Relaxed crystal structures

Sr3ZnON2 (P4/mmm), relaxed in r2SCAN:
{"group": "P4/mmm", "cell": {"a": 3.804, "c": 8.914}, "sites": [["Sr", "1a", 0, 0, 0], ["Sr", "2h", 0.5, 0.5, 0.2749], ["Zn", "1b", 0, 0, 0.5], ["O", "1c", 0.5, 0.5, 0], ["N", "2g", 0, 0, 0.2954]]}
